Relaxed point defects in ScIr3 (Pm-3m)

Each is one defect in a periodic cell, named by the atoms that it adds and removes. Nearby atoms may have rearranged, and its site needn't be the most stable one. Unless it was free, the lattice is the bulk crystal's, which may come from another functional.

One Sc vacancy (Ir36Sc11), relaxed in r2SCAN:
47
Lattice="3.9184 7.8368 3.9184 3.9184 3.9184 -7.8368 -7.8368 3.9184 3.9184" pbc="T T T"
Ir 2.012 3.965 -5.909
Ir 3.879 5.816 -5.891
Ir 0.002 5.895 -5.814
Sc -0.001 3.918 -3.918
Ir 1.956 5.873 -3.92
Sc 0.002 7.86 -3.886
Sc 3.924 7.856 -3.903
Ir 5.912 9.889 -3.927
Ir 3.898 5.883 -1.951
Ir -2.023 7.827 -2
Ir 1.953 7.849 -1.963
Ir -0.019 9.801 -1.967
Ir 3.915 9.827 -1.977
Ir 1.947 11.765 -1.979
Ir 1.927 3.925 -1.915
Ir -0.016 5.884 -1.949
Sc -0.09 3.899 0.004
Ir -1.979 5.861 0.007
Ir 1.928 5.895 0.019
Sc -0.029 7.833 -0.016
Sc 3.925 7.842 -0.048
Ir -1.995 9.795 -0.019
Ir 1.95 9.802 -0.001
Ir 5.873 9.793 0.006
Sc -0.041 11.748 -0.047
Ir 1.889 13.772 -0.002
Sc -3.935 7.813 0.058
Ir 1.927 3.933 1.942
Ir -0.007 9.804 1.879
Ir 1.934 11.745 1.893
Ir -1.958 11.768 1.946
Ir -0.021 13.751 1.914
Ir -5.929 3.933 2.007
Ir -1.967 3.909 2.027
Ir -3.936 5.865 1.973
Ir -0.014 5.902 1.965
Ir -1.973 7.848 1.974
Ir 2.011 7.883 1.983
Ir 3.864 9.745 1.995
Ir -5.977 5.839 3.929
Ir -1.952 5.903 3.914
Sc -3.936 7.847 3.921
Sc 0.028 7.927 3.919
Ir 3.892 7.858 3.919
Ir -1.947 9.811 3.911
Sc 0.046 11.703 3.919
Ir -3.922 9.85 5.912

One Ir vacancy (Ir35Sc12), relaxed in r2SCAN:
47
Lattice="3.9184 7.8368 3.9184 3.9184 3.9184 -7.8368 -7.8368 3.9184 3.9184" pbc="T T T"
Sc 3.912 3.993 -7.759
Sc 3.925 7.762 -3.996
Ir 1.946 1.973 -3.914
Ir -1.97 5.891 -3.91
Ir 1.896 5.87 -3.942
Sc 0 7.837 -3.918
Ir 1.97 9.782 -3.927
Ir 5.878 9.796 -3.918
Ir 1.959 3.918 -1.959
Ir -3.925 5.919 -1.957
Ir 3.927 5.883 -1.992
Ir 1.992 7.832 -1.971
Ir 0.009 9.8 -1.951
Ir 3.922 9.779 -1.982
Ir -1.881 11.735 -1.958
Ir 1.959 11.755 -1.959
Ir 5.799 11.775 -1.961
Ir -0.008 1.954 -1.926
Ir -1.959 3.925 -1.937
Ir 0.006 5.859 -1.943
Ir -1.896 7.859 -1.948
Sc -3.923 7.897 -0.059
Ir -1.959 5.878 0
Ir 1.972 5.864 -0.004
Sc 0.049 7.803 0.019
Sc 3.918 7.837 0
Ir -1.873 9.792 -0.02
Ir 1.968 9.788 0
Sc 3.879 11.732 0.022
Sc 0.037 11.779 0.033
Sc 0.004 3.858 0.059
Ir -2.023 3.896 1.948
Ir -3.925 5.896 1.943
Ir -1.96 7.83 1.937
Ir -1.974 11.755 1.943
Ir 0.007 5.836 1.957
Ir 1.974 7.837 1.975
Ir 0 9.796 1.959
Ir -5.814 5.885 3.942
Sc -0.037 7.813 3.885
Sc -3.879 7.86 3.896
Ir -1.968 9.804 3.919
Ir 1.873 9.8 3.938
Sc -0.049 11.789 3.899
Ir -3.922 9.812 5.901
Ir -0.009 9.792 5.87
Ir -1.992 11.76 5.89
